Relaxed structures from a DFT study of Sn on Al's site in InAl7N8 (Cm)

They can include metastable forms and reference structures, such as a clean host or a free molecule. Learned potentials proposed many of the starting structures, and made any amorphous part.

A periodic cell (Al27In4N32Sn, atomic moments summing to 0.7 μB), relaxed in r2SCAN:
64
Lattice="-5.0701 6.3149 5.4776 5.0701 6.3149 -5.4776 -5.1002 6.3149 -5.4806" pbc="T T T"
Al -0.034 10.97 -8.209
N -0.746 9.438 -7.445
Al -2.627 9.463 -7.322
Al -2.586 12.581 -7.286
Al -2.742 15.833 -7.286
N -0.702 12.416 -7.218
Al -0.018 6.303 -5.456
N 1.924 6.308 -5.452
Al -5.113 9.49 -5.462
N -3.163 9.466 -5.464
In 0.004 9.504 -5.504
N 2.113 9.476 -5.472
N -3.003 12.629 -5.452
Al -0.04 12.627 -5.421
Al -5.135 15.789 -5.427
N -3.204 15.788 -5.424
Al -2.47 7.89 -4.587
N -0.603 7.788 -4.5
Al 2.502 7.893 -4.523
N -5.78 8.012 -4.511
N -5.75 10.943 -4.473
Al -2.561 11.049 -4.523
N -0.692 11.159 -4.454
Al -2.563 14.209 -4.518
N -5.772 14.323 -4.463
N -5.754 17.266 -4.466
N -2.942 7.903 -2.764
N -3.185 4.718 -2.717
Al -0.02 4.733 -2.739
N 1.875 4.728 -2.73
Al -0.024 7.871 -2.736
N 1.906 7.871 -2.697
N -3.195 11.027 -2.707
Al -5.109 11.116 -2.734
Al -0.04 11.089 -2.727
Al -5.102 14.228 -2.729
N -3.193 14.228 -2.709
Sn -5.075 7.948 -2.56
N -0.676 6.296 -1.967
N -5.974 9.729 -1.901
N -0.734 12.636 -1.949
Al -2.502 3.153 -1.826
N -0.587 3.154 -1.817
Al -2.547 6.286 -1.826
Al -2.449 9.492 -1.817
N -0.538 9.482 -1.808
Al -7.586 12.63 -1.847
Al -2.612 12.634 -1.823
N -5.666 12.672 -1.82
N -3.144 6.309 0.013
In -0.004 6.328 0.001
In -5.063 9.463 -0.016
N -2.935 9.482 0.004
In -10.141 12.623 -0.015
N -8.031 12.626 -0.012
Al -2.545 7.895 0.949
Al -7.61 11.048 0.947
Al -2.532 4.733 0.958
N -5.762 7.782 1.025
Al -2.53 11.053 0.957
N -5.737 11.159 1.006
N -3.223 4.789 2.74
Al -5.1 7.874 2.757
N -3.188 7.873 2.756

A periodic cell (Al55In8N64Sn, charge +1), relaxed in r2SCAN:
128
Lattice="-10.1702 -6.3149 -0.003 10.1702 -6.3149 0.003 0.0301 -6.3149 10.9582" pbc="T T T"
Al -0.019 -9.471 0.035
N 1.928 -9.476 0.029
N -8.043 -6.315 0.006
Al -5.099 -6.314 0.034
N -3.149 -6.315 0.026
N 2.11 -6.315 0.005
Al 5.049 -6.315 0.034
N 7.012 -6.315 0.038
Al -0.019 -3.159 0.035
N 1.928 -3.154 0.029
Al -2.529 -11.024 0.901
Al -7.605 -7.893 0.947
Al 2.538 -7.894 0.949
Al 7.641 -7.921 0.903
Al 2.538 -4.736 0.948
Al 2.564 -11.052 0.95
N -0.658 -10.944 1.022
N -0.654 -8.009 1.019
Al -2.533 -7.888 0.952
N -5.732 -7.78 1.013
N 4.415 -7.782 1.007
N -5.732 -4.85 1.013
N 4.415 -4.847 1.007
Al -2.533 -4.742 0.952
N -0.654 -4.621 1.019
N -0.658 -1.687 1.022
N -3.226 -10.956 2.698
Al 0.051 -10.996 2.738
N 6.945 -7.99 2.701
Al 5.021 -7.907 2.745
Al 5.021 -4.723 2.745
Al 0.051 -1.634 2.738
N 1.935 -11.028 2.762
N -8.235 -7.916 2.758
Al -5.089 -7.868 2.755
N -3.173 -7.858 2.761
Al 0.002 -7.908 2.757
N 1.92 -7.911 2.768
Al -5.09 -4.762 2.755
N -3.174 -4.772 2.76
Al 0.002 -4.722 2.757
N 1.92 -4.719 2.768
N -0.703 -9.478 3.527
N -5.786 -6.315 3.526
N 4.408 -6.315 3.525
N -0.703 -3.152 3.527
Sn -2.496 -12.631 3.645
N -0.434 -12.63 3.673
Al 2.505 -12.63 3.655
Al -7.572 -9.47 3.66
N -5.658 -9.462 3.67
Al 2.598 -9.474 3.663
N 4.512 -9.482 3.673
Al 7.583 -9.534 3.66
Al -2.587 -9.411 3.658
Al -2.481 -6.315 3.658
N -0.559 -6.315 3.667
Al 2.494 -6.315 3.655
N 1.973 -12.629 5.516
In -10.144 -9.473 5.482
N -8.037 -9.467 5.487
Al -5.092 -9.466 5.518
N -3.134 -9.475 5.503
In 0.026 -9.472 5.486
N 2.133 -9.477 5.49
Al 5.078 -9.478 5.521
N 7.036 -9.469 5.505
In -5.057 -6.315 5.48
N -2.945 -6.315 5.486
Al 0 -6.314 5.519
N 1.959 -6.314 5.509
In 5.027 -6.314 5.516
N -3.015 -12.629 5.612
Al 0.057 -12.63 5.566
Al 2.58 -14.214 6.446
Al 7.655 -11.058 6.443
Al -7.615 -11.04 6.444
Al 2.58 -11.045 6.445
Al -2.514 -7.886 6.44
Al 2.556 -7.904 6.447
Al -2.521 -14.238 6.48
N -0.646 -14.091 6.491
N -0.646 -11.168 6.491
Al -2.521 -11.021 6.481
N -5.735 -10.919 6.504
N 4.453 -10.938 6.499
N -5.717 -8.005 6.496
N 4.435 -8.024 6.507
N -0.637 -7.78 6.497
N -0.637 -4.849 6.497
Al 0.011 -14.191 8.241
N 1.924 -14.191 8.245
Al 5.095 -14.225 8.24
N -8.25 -11.069 8.246
Al 0.011 -11.068 8.24
N 1.924 -11.068 8.245
Al 10.179 -11.069 8.244
Al -5.081 -11.027 8.245
Al 5.096 -11.034 8.24
N 7.012 -11.034 8.248
N -3.159 -7.911 8.244
Al 0.009 -7.875 8.241
N 1.921 -7.875 8.249
Al 5.089 -7.917 8.248
N -3.165 -14.233 8.258
N -3.165 -11.027 8.258
N -0.696 -12.63 8.998
N -5.78 -9.467 9.004
N 4.39 -9.477 9.007
N -0.694 -6.315 9.009
Al -2.472 -15.789 9.131
N -0.554 -15.786 9.145
Al 2.502 -15.788 9.136
Al -7.558 -12.629 9.131
N -5.637 -12.629 9.142
Al -2.583 -12.63 9.137
Al 2.609 -12.629 9.134
N 4.531 -12.629 9.145
Al 7.59 -12.63 9.132
Al -2.472 -9.471 9.13
N -0.554 -9.473 9.145
Al 2.503 -9.471 9.135
In -5.048 -15.787 10.952
N -2.936 -15.773 10.951
In -10.117 -12.63 10.951
In 0.03 -12.63 10.952
In -5.048 -9.473 10.952
N -2.936 -9.487 10.951

A periodic cell (Al55In8N64Sn, charge -1), relaxed in r2SCAN:
128
Lattice="-10.1702 -6.3149 -0.003 10.1702 -6.3149 0.003 0.0301 -6.3149 10.9582" pbc="T T T"
Al -0.026 -9.476 0.039
N 1.918 -9.474 0.011
In 5.11 -9.455 0.005
In -10.153 -6.315 0.016
N -8.037 -6.315 0.003
Al -5.089 -6.315 0.023
N -3.143 -6.315 0.012
In -0.025 -6.315 0.002
N 2.078 -6.315 0.001
Al 5.039 -6.315 0.043
N 6.999 -6.315 0.034
Al -0.026 -3.153 0.039
N 1.918 -3.156 0.011
In 5.11 -3.175 0.005
Al -2.538 -11.026 0.944
Al 2.584 -11.037 0.938
Al -7.586 -7.908 0.935
Al 2.503 -7.894 0.945
Al 7.633 -7.919 0.946
Al 2.503 -4.736 0.945
N -0.651 -10.936 1.031
N -0.669 -8.011 1.021
Al -2.552 -7.892 0.959
N -5.713 -7.783 0.989
N 4.364 -7.78 0.987
N 4.364 -4.85 0.987
N -5.713 -4.846 0.989
Al -2.552 -4.737 0.959
N -0.669 -4.619 1.021
N -0.651 -1.694 1.031
N -3.358 -10.839 2.635
N 6.813 -8.105 2.638
N 1.993 -10.937 2.701
N -8.178 -8.008 2.698
Al 4.984 -7.918 2.732
Al 4.983 -4.711 2.732
Al 5.031 -11.085 2.767
Al 0.093 -11.027 2.759
Al -10.077 -7.919 2.756
Al -5.139 -7.86 2.764
Al -0.023 -7.917 2.764
N 1.89 -7.901 2.769
N -3.2 -7.839 2.763
N -3.201 -4.791 2.763
Al -0.023 -4.713 2.764
N 1.89 -4.729 2.769
Sn -2.388 -12.63 3.483
N -0.722 -9.491 3.517
N -5.879 -6.315 3.515
N 4.357 -6.315 3.505
N -0.722 -3.139 3.517
Al 7.544 -9.516 3.634
Al -2.627 -9.428 3.632
N 0.247 -12.63 3.745
Al 2.281 -12.63 3.67
Al -7.576 -9.483 3.661
N -5.687 -9.461 3.691
Al 2.594 -9.462 3.663
N 4.484 -9.483 3.694
Al -2.513 -6.315 3.663
N -0.586 -6.315 3.671
Al 2.466 -6.315 3.651
In 0.011 -15.778 5.474
In 5.046 -12.63 5.452
N -8.047 -9.468 5.497
Al -5.084 -9.482 5.514
N -3.131 -9.477 5.5
In 0.011 -9.481 5.473
N 2.124 -9.477 5.5
Al 5.086 -9.462 5.517
N 7.039 -9.467 5.503
N -2.983 -6.315 5.491
Al -0.021 -6.315 5.518
N 1.933 -6.315 5.509
In 5.074 -6.315 5.464
N -3.004 -12.629 5.56
Al 0.171 -12.63 5.595
N 2.094 -12.63 5.657
Al -2.505 -14.206 6.438
Al -2.505 -11.053 6.438
Al 7.633 -11.057 6.436
Al -7.616 -11.047 6.435
Al -2.537 -7.887 6.433
Al 2.554 -7.897 6.438
Al 2.616 -14.229 6.477
N -0.623 -14.082 6.499
N -0.624 -11.177 6.499
Al 2.616 -11.03 6.478
N -5.74 -10.939 6.493
N 4.487 -10.918 6.511
N -5.684 -8.026 6.508
N 4.43 -8.005 6.496
N -0.652 -7.782 6.496
N -0.653 -4.848 6.496
N -3.157 -14.228 8.238
Al 0.022 -14.195 8.242
N -8.248 -11.072 8.242
Al 0.021 -11.063 8.242
Al 10.176 -11.071 8.241
Al -5.073 -11.032 8.229
N -3.157 -11.031 8.238
Al 5.107 -11.03 8.248
Al -5.063 -7.914 8.245
N -3.151 -7.909 8.25
Al 0.006 -7.873 8.238
N 1.922 -7.873 8.245
Al 5.097 -7.912 8.232
N 1.933 -14.204 8.267
N 1.933 -11.056 8.266
N 7.019 -11.035 8.253
N -0.687 -12.629 8.996
N -5.771 -9.477 9.005
N 4.399 -9.467 9.008
N -0.689 -6.315 9.016
Al -2.468 -15.782 9.12
N -0.552 -15.788 9.141
Al 2.509 -15.793 9.14
Al -7.557 -12.63 9.131
N -5.634 -12.629 9.132
Al -2.575 -12.63 9.121
Al 2.604 -12.63 9.139
N 4.528 -12.629 9.145
Al 7.593 -12.63 9.145
Al -2.468 -9.477 9.12
N -0.552 -9.471 9.141
Al 2.509 -9.467 9.14
N -2.923 -15.772 10.934
N -2.923 -9.487 10.934

A periodic cell (Al27In4N32Sn, charge +1), relaxed in HSE06:
64
Lattice="-5.0701 6.3149 5.4776 5.0701 6.3149 -5.4776 -5.1002 6.3149 -5.4806" pbc="T T T"
Al 0.017 11.001 -8.224
N -0.739 9.485 -7.434
Al -2.625 9.423 -7.304
Sn -2.524 12.631 -7.31
N -0.477 12.63 -7.288
Al -2.626 15.838 -7.304
N -2.991 6.316 -5.48
N -3.171 9.479 -5.457
In -0.007 9.479 -5.485
N 2.094 9.487 -5.482
N -3.17 15.782 -5.456
Al -0.043 6.316 -5.447
N 1.914 6.315 -5.442
Al -5.125 9.472 -5.443
N -3.043 12.629 -5.359
Al -5.124 15.788 -5.444
Al 2.539 7.917 -4.572
N -0.677 7.791 -4.486
Al -2.548 7.889 -4.541
N -5.755 7.995 -4.465
N -5.76 10.928 -4.457
Al -2.553 11.025 -4.479
N -0.674 11.163 -4.472
Al -2.555 14.234 -4.48
N -5.76 14.333 -4.457
N -5.755 17.265 -4.466
N 1.851 4.661 -2.772
N 1.85 7.97 -2.772
N -3.158 4.714 -2.725
Al -0.074 4.728 -2.74
Al -5.054 7.945 -2.745
N -3.159 7.916 -2.725
Al -0.075 7.904 -2.739
Al -5.109 11.031 -2.716
N -3.196 11.026 -2.693
Al -0.027 11.076 -2.721
Al -5.109 14.229 -2.717
N -3.196 14.235 -2.693
N -0.689 6.315 -1.959
N -5.81 9.461 -1.956
N -0.73 12.63 -1.956
N -0.588 3.148 -1.812
Al -2.5 3.157 -1.821
Al -2.599 6.316 -1.835
Al -2.501 9.473 -1.821
N -0.589 9.484 -1.811
Al -7.591 12.631 -1.83
N -5.67 12.63 -1.821
Al -2.616 12.63 -1.822
N -3.122 6.315 0.029
In -0.065 6.316 0.026
In -5.076 9.467 -0.008
N -2.975 9.459 -0.005
Al -5.049 6.315 0.08
Al -2.53 11.028 0.905
Al -7.619 11.058 0.936
Al -2.535 4.728 0.962
N -5.745 7.783 1.005
Al -2.535 7.903 0.962
N -5.747 11.156 0.992
N -3.181 4.769 2.762
Al -5.098 7.87 2.756
N -3.181 7.863 2.762
In -5.061 6.316 5.464

A periodic cell (Al27In4N32Sn, charge -1), relaxed in HSE06:
64
Lattice="-5.0701 6.3149 5.4776 5.0701 6.3149 -5.4776 -5.1002 6.3149 -5.4806" pbc="T T T"
Al 0.07 11.032 -8.195
Sn -2.448 12.631 -7.451
N -0.738 9.501 -7.436
Al -2.647 9.46 -7.319
Al -2.647 15.801 -7.319
N -3.01 6.316 -5.475
Al -0.032 6.315 -5.454
In 5.056 6.315 -5.462
N -3.167 9.494 -5.472
In 0.005 9.493 -5.484
N 2.109 9.495 -5.483
N -3.167 15.767 -5.472
N 1.92 6.315 -5.445
Al -5.113 9.465 -5.439
N -3.071 12.63 -5.393
Al -5.113 15.795 -5.439
Al -2.546 7.91 -4.567
N -0.691 7.791 -4.532
Al 2.524 7.921 -4.524
N -5.722 10.922 -4.454
Al -2.556 11.06 -4.509
N -0.66 11.175 -4.457
Al -2.556 14.201 -4.51
N -5.722 14.339 -4.454
N -5.75 8.005 -4.443
N -5.75 17.255 -4.442
N -3.091 4.614 -2.783
N 1.697 4.557 -2.826
N -3.091 8.017 -2.783
N 1.697 8.075 -2.826
Al -0.158 4.724 -2.749
Al -5 7.913 -2.717
Al -0.158 7.907 -2.749
Al -5.097 11.024 -2.715
N -3.189 11.049 -2.698
Al -0.012 11.071 -2.708
Al -5.097 14.236 -2.715
N -3.188 14.211 -2.698
N -0.803 6.316 -1.981
N -5.808 9.445 -1.958
N -0.716 12.63 -1.945
Al -2.492 3.127 -1.825
N -0.605 3.117 -1.789
Al -2.819 6.315 -1.812
Al -2.492 9.504 -1.825
N -0.605 9.514 -1.788
Al -7.589 12.63 -1.818
N -5.668 12.63 -1.824
Al -2.605 12.63 -1.818
N -4.825 6.316 -1.736
In -0.082 6.316 -0.034
In -5.065 9.453 -0.006
N -2.961 9.45 -0.005
Al -4.933 6.315 0.116
N -3.004 6.315 0.178
Al -7.616 11.036 0.911
N -5.761 11.155 0.946
Al -2.489 4.717 1
N -5.73 7.771 1.02
Al -2.489 7.914 1
Al -2.546 11.025 0.954
N -3.167 4.771 2.791
Al -5.082 7.875 2.77
N -3.166 7.861 2.791

A periodic cell (Al27In4N32Sn, charge -3), relaxed in HSE06:
64
Lattice="-5.0701 6.3149 5.4776 5.0701 6.3149 -5.4776 -5.1002 6.3149 -5.4806" pbc="T T T"
Al 0.033 11.023 -8.233
N -0.764 9.498 -7.467
Al -2.648 9.495 -7.339
Al -2.648 15.765 -7.339
Sn -2.745 12.63 -7.113
In -4.992 12.631 -5.554
N -3.165 9.499 -5.47
In 0.014 9.484 -5.531
N -3.165 15.762 -5.47
Al -5.11 9.508 -5.443
N 2.111 9.553 -5.44
Al -5.11 15.753 -5.443
N -0.677 7.79 -4.553
Al -2.54 7.896 -4.567
Al 2.519 7.911 -4.596
N -5.757 8.004 -4.491
N -5.749 10.952 -4.471
N -0.667 11.126 -4.462
N -5.749 14.309 -4.471
N -5.758 17.257 -4.491
Al -2.558 10.974 -4.335
Al -2.558 14.287 -4.335
N -3.192 12.631 -4.182
N 1.758 4.604 -2.893
N 1.759 8.027 -2.893
N -3.139 4.642 -2.81
Al -5.036 7.923 -2.756
N -3.138 7.989 -2.81
Al -0.125 4.792 -2.747
Al -0.125 7.839 -2.747
Al -5.064 11.025 -2.749
Al -0.015 11.056 -2.723
Al -5.064 14.236 -2.749
N -3.21 10.815 -2.514
N -3.21 14.446 -2.514
N -0.97 6.316 -2.061
Al -2.693 12.63 -2.141
N -5.834 9.448 -1.989
N -0.742 12.63 -2.019
Al -2.876 6.315 -1.859
N -0.568 3.166 -1.798
Al -2.463 3.262 -1.755
N -4.919 6.316 -1.821
Al -2.463 9.37 -1.755
N -0.567 9.464 -1.798
Al -7.577 12.63 -1.819
N -5.658 12.63 -1.837
In -5.056 9.462 -0.053
In -0.05 12.631 -0.057
N -2.959 9.392 0.037
N -8.098 12.63 -0.013
Al -5.062 12.63 -0.004
N -3.139 12.63 -0.036
Al -5.081 6.315 0.053
N -3.125 6.315 0.151
Al -2.551 11.035 0.882
Al -7.61 11.05 0.911
N -5.748 11.156 0.925
Al -2.503 4.769 1.002
N -5.737 7.82 1.015
Al -2.503 7.862 1.002
N -3.173 4.769 2.805
Al -5.085 7.89 2.755
N -3.173 7.862 2.805

A periodic cell (Al27In4N32Sn, charge -2, net moment 1 μB), relaxed in HSE06:
64
Lattice="-5.0701 6.3149 5.4776 5.0701 6.3149 -5.4776 -5.1002 6.3149 -5.4806" pbc="T T T"
Al 0.08 11.025 -8.214
Sn -2.376 12.631 -7.527
N -0.732 9.5 -7.44
Al -2.644 9.473 -7.313
Al -2.644 15.788 -7.313
N -3.011 6.315 -5.473
Al -0.037 6.315 -5.47
In 5.051 6.315 -5.458
N -3.162 9.495 -5.47
In 0.016 9.489 -5.485
N 2.115 9.479 -5.466
N -3.162 15.765 -5.47
Al -5.106 9.484 -5.45
Al -5.106 15.777 -5.449
N -3.137 12.63 -5.237
Al -2.548 7.915 -4.567
N -0.696 7.788 -4.538
Al 2.548 7.866 -4.493
N -5.716 8.028 -4.467
N -5.743 10.919 -4.454
Al -2.561 11.066 -4.498
N -0.656 11.167 -4.455
Al -2.561 14.195 -4.499
N -5.743 14.342 -4.454
N -5.716 17.232 -4.467
N 1.681 4.525 -2.833
N -3.08 4.606 -2.782
Al -0.158 4.725 -2.753
Al -0.158 7.907 -2.753
N -3.08 8.025 -2.782
N 1.681 8.107 -2.834
Al -4.99 7.921 -2.736
Al -5.094 11.026 -2.726
N -3.189 11.029 -2.677
Al -0.012 11.07 -2.706
Al -5.094 14.235 -2.726
N -3.189 14.232 -2.677
N -0.811 6.316 -1.984
N -5.802 9.446 -1.962
N -0.722 12.63 -1.945
Al -2.491 3.127 -1.806
N -0.608 3.12 -1.791
N -4.798 6.315 -1.769
Al -2.819 6.315 -1.815
Al -2.491 9.504 -1.805
N -0.608 9.511 -1.791
Al -7.594 12.63 -1.818
N -5.679 12.63 -1.836
Al -2.619 12.63 -1.833
In -0.079 6.316 -0.033
In -5.054 9.457 -0.008
N -2.955 9.467 0.012
N -3.177 12.63 -0.007
Al -4.976 6.315 0.087
N -3.029 6.315 0.179
Al -7.618 11.031 0.91
N -5.765 11.158 0.94
Al -2.503 4.712 1.002
N -5.726 7.779 1.022
Al -2.503 7.919 1.002
Al -2.522 11.08 0.985
N -3.169 4.77 2.801
Al -5.082 7.876 2.771
N -3.169 7.861 2.801

A periodic cell (Al27In4N32Sn, net moment 1 μB), relaxed in HSE06:
64
Lattice="-5.0701 6.3149 5.4776 5.0701 6.3149 -5.4776 -5.1002 6.3149 -5.4806" pbc="T T T"
In -0.032 12.63 -10.951
Al 0.044 11.011 -8.204
N -0.73 9.485 -7.431
Sn -2.458 12.63 -7.446
Al -2.628 9.418 -7.307
Al -2.628 15.844 -7.307
N -0.279 12.63 -7.23
N -2.996 6.316 -5.474
N -3.164 9.477 -5.458
In 0.01 9.479 -5.478
N 2.112 9.491 -5.486
N -3.163 15.784 -5.458
Al -0.033 6.315 -5.443
N 1.918 6.316 -5.449
Al -5.115 9.471 -5.44
N -2.999 12.63 -5.425
Al -5.115 15.789 -5.44
N -0.686 7.789 -4.498
Al -2.548 7.895 -4.544
Al 2.539 7.917 -4.537
N -5.735 10.936 -4.461
Al -2.539 11.042 -4.508
N -0.656 11.163 -4.458
Al -2.54 14.219 -4.508
N -5.735 14.324 -4.461
N -5.742 8.007 -4.45
N -5.742 17.253 -4.45
N 1.771 4.547 -2.8
N 1.771 8.084 -2.799
N -3.13 4.695 -2.73
Al -0.099 4.712 -2.742
Al -5.026 7.935 -2.726
N -3.129 7.936 -2.731
Al -0.099 7.92 -2.741
Al -5.099 11.033 -2.717
N -3.188 11.037 -2.71
Al -0.013 11.073 -2.711
Al -5.099 14.228 -2.717
N -3.188 14.223 -2.709
N -0.714 6.315 -1.971
N -5.8 9.461 -1.954
N -0.719 12.63 -1.947
Al -2.496 3.141 -1.824
N -0.601 3.13 -1.796
Al -2.635 6.316 -1.819
Al -2.495 9.49 -1.825
N -0.6 9.501 -1.795
Al -7.581 12.631 -1.821
N -5.66 12.63 -1.815
Al -2.607 12.63 -1.823
In -0.018 6.316 -0.009
In -5.059 9.467 -0.001
N -2.958 9.455 -0.009
Al -5.003 6.315 0.104
N -3.075 6.315 0.07
Al -2.531 11.029 0.94
Al -7.619 11.051 0.934
Al -2.509 4.728 0.973
N -5.726 7.782 1.019
Al -2.509 7.903 0.973
N -5.757 11.157 0.979
N -3.166 4.786 2.773
N -3.167 7.846 2.773
Al -5.083 7.873 2.767

A periodic cell (Al27In4N32Sn, charge +1), relaxed in DD-RSH-CAM:
64
Lattice="-5.0701 6.3149 5.4776 5.0701 6.3149 -5.4776 -5.1002 6.3149 -5.4806" pbc="T T T"
Al 0.016 11 -8.225
N -0.738 9.484 -7.436
Al -2.623 9.423 -7.306
Sn -2.526 12.631 -7.311
N -0.48 12.63 -7.289
Al -2.625 15.837 -7.306
N -2.99 6.317 -5.48
N -3.169 9.479 -5.457
In -0.009 9.479 -5.484
N 2.095 9.487 -5.482
N -3.167 15.782 -5.456
Al -0.044 6.316 -5.445
N 1.916 6.315 -5.442
Al -5.125 9.473 -5.442
N -3.044 12.629 -5.359
Al -5.124 15.787 -5.442
Al 2.541 7.919 -4.572
N -0.678 7.789 -4.484
Al -2.547 7.888 -4.541
N -5.755 7.998 -4.465
N -5.761 10.926 -4.456
Al -2.552 11.028 -4.479
N -0.674 11.165 -4.47
Al -2.553 14.231 -4.48
N -5.761 14.334 -4.456
N -5.755 17.262 -4.466
N 1.851 4.66 -2.772
N 1.85 7.97 -2.772
N -3.159 4.714 -2.725
Al -0.073 4.729 -2.741
Al -5.056 7.946 -2.746
N -3.161 7.916 -2.725
Al -0.074 7.903 -2.74
Al -5.109 11.031 -2.718
N -3.195 11.026 -2.693
Al -0.027 11.077 -2.722
Al -5.109 14.23 -2.718
N -3.195 14.235 -2.693
N -0.691 6.315 -1.961
N -5.809 9.462 -1.958
N -0.728 12.63 -1.958
N -0.589 3.149 -1.813
Al -2.5 3.157 -1.82
Al -2.6 6.316 -1.836
Al -2.501 9.473 -1.821
N -0.59 9.483 -1.812
Al -7.592 12.631 -1.829
N -5.671 12.63 -1.822
Al -2.613 12.63 -1.823
N -3.121 6.315 0.03
In -0.068 6.316 0.027
In -5.078 9.467 -0.007
N -2.975 9.459 -0.005
Al -5.05 6.315 0.081
Al -2.529 11.026 0.906
Al -7.617 11.06 0.936
Al -2.534 4.726 0.962
N -5.745 7.781 1.007
Al -2.534 7.905 0.961
N -5.748 11.158 0.994
N -3.18 4.768 2.763
Al -5.097 7.869 2.756
N -3.18 7.863 2.763
In -5.064 6.316 5.466

A periodic cell (Al27In4N32Sn, charge -1), relaxed in DD-RSH-CAM:
64
Lattice="-5.0701 6.3149 5.4776 5.0701 6.3149 -5.4776 -5.1002 6.3149 -5.4806" pbc="T T T"
Al 0.071 11.033 -8.194
N -0.737 9.5 -7.438
Sn -2.466 12.631 -7.446
Al -2.646 9.459 -7.32
Al -2.646 15.802 -7.32
N -3.009 6.315 -5.475
Al -0.035 6.315 -5.452
In 5.055 6.315 -5.46
N -3.166 9.495 -5.472
In 0.002 9.494 -5.485
N 2.11 9.495 -5.483
N -3.166 15.766 -5.472
N 1.92 6.315 -5.445
Al -5.114 9.466 -5.438
N -3.076 12.631 -5.39
Al -5.114 15.794 -5.438
Al -2.544 7.909 -4.565
N -0.691 7.79 -4.529
Al 2.526 7.923 -4.524
N -5.724 10.919 -4.452
Al -2.553 11.063 -4.509
N -0.658 11.178 -4.457
Al -2.553 14.198 -4.509
N -5.724 14.342 -4.452
N -5.748 8.008 -4.442
N -5.748 17.253 -4.442
N -3.091 4.612 -2.784
N 1.698 4.558 -2.825
Al -0.156 4.724 -2.751
Al -0.156 7.907 -2.751
N -3.091 8.019 -2.784
N 1.698 8.073 -2.825
Al -4.999 7.913 -2.717
Al -5.097 11.024 -2.716
N -3.188 11.05 -2.698
Al -0.014 11.073 -2.708
Al -5.097 14.237 -2.716
N -3.188 14.211 -2.698
N -0.799 6.316 -1.983
N -5.807 9.446 -1.961
N -0.717 12.63 -1.945
Al -2.491 3.128 -1.825
N -0.606 3.118 -1.791
Al -2.824 6.315 -1.814
Al -2.491 9.504 -1.824
N -0.606 9.513 -1.791
Al -7.59 12.63 -1.817
N -5.669 12.63 -1.824
Al -2.604 12.63 -1.819
N -4.817 6.316 -1.737
In -0.091 6.316 -0.029
In -5.068 9.453 -0.007
N -2.96 9.45 -0.005
Al -4.93 6.315 0.113
N -3.002 6.315 0.179
Al -7.614 11.037 0.912
N -5.761 11.156 0.948
Al -2.489 4.717 1
N -5.728 7.768 1.021
Al -2.488 7.914 1
Al -2.544 11.023 0.953
N -3.167 4.77 2.791
Al -5.084 7.873 2.77
N -3.167 7.861 2.791

A periodic cell (Al27In4N32Sn, net moment 1 μB), relaxed in DD-RSH-CAM:
64
Lattice="-5.0701 6.3149 5.4776 5.0701 6.3149 -5.4776 -5.1002 6.3149 -5.4806" pbc="T T T"
Al 0.025 11.008 -8.205
N -0.743 9.479 -7.434
Sn -2.469 12.631 -7.446
Al -2.64 9.414 -7.308
Al -2.64 15.848 -7.309
N -0.289 12.63 -7.232
N -3.013 6.316 -5.473
N 1.903 6.316 -5.452
In 5.049 6.316 -5.469
N -3.175 9.477 -5.457
In -0.008 9.479 -5.477
N 2.097 9.486 -5.483
N -3.175 15.784 -5.457
Al -0.05 6.316 -5.443
Al -5.129 9.476 -5.441
N -3.016 12.631 -5.421
Al -5.129 15.785 -5.441
N -0.7 7.788 -4.498
Al -2.56 7.892 -4.544
Al 2.528 7.915 -4.532
N -5.754 8.013 -4.452
N -5.75 10.935 -4.461
Al -2.551 11.045 -4.506
N -0.668 11.165 -4.456
Al -2.551 14.216 -4.506
N -5.75 14.326 -4.461
N -5.754 17.249 -4.452
N 1.758 4.545 -2.797
N 1.758 8.087 -2.797
N -3.147 4.695 -2.732
Al -0.111 4.713 -2.745
Al -5.045 7.938 -2.727
N -3.147 7.937 -2.732
Al -0.111 7.919 -2.745
Al -5.11 11.035 -2.722
N -3.198 11.034 -2.708
Al -0.027 11.075 -2.709
Al -5.11 14.226 -2.722
N -3.198 14.227 -2.708
N -0.724 6.316 -1.972
N -5.813 9.467 -1.956
N -0.733 12.631 -1.948
Al -2.51 3.145 -1.82
N -0.616 3.131 -1.798
Al -2.646 6.316 -1.824
Al -2.51 9.486 -1.82
N -0.615 9.5 -1.798
Al -7.598 12.631 -1.819
N -5.678 12.631 -1.818
Al -2.62 12.631 -1.826
In -0.039 6.315 -0.003
In -5.077 9.467 0.001
N -2.972 9.461 -0.005
Al -5.019 6.316 0.103
N -3.089 6.316 0.067
Al -2.542 11.031 0.945
Al -7.63 11.055 0.934
Al -2.521 4.726 0.969
N -5.738 7.781 1.022
Al -2.522 7.905 0.969
N -5.77 11.159 0.979
N -3.179 4.788 2.769
N -3.179 7.844 2.769
Al -5.096 7.872 2.768
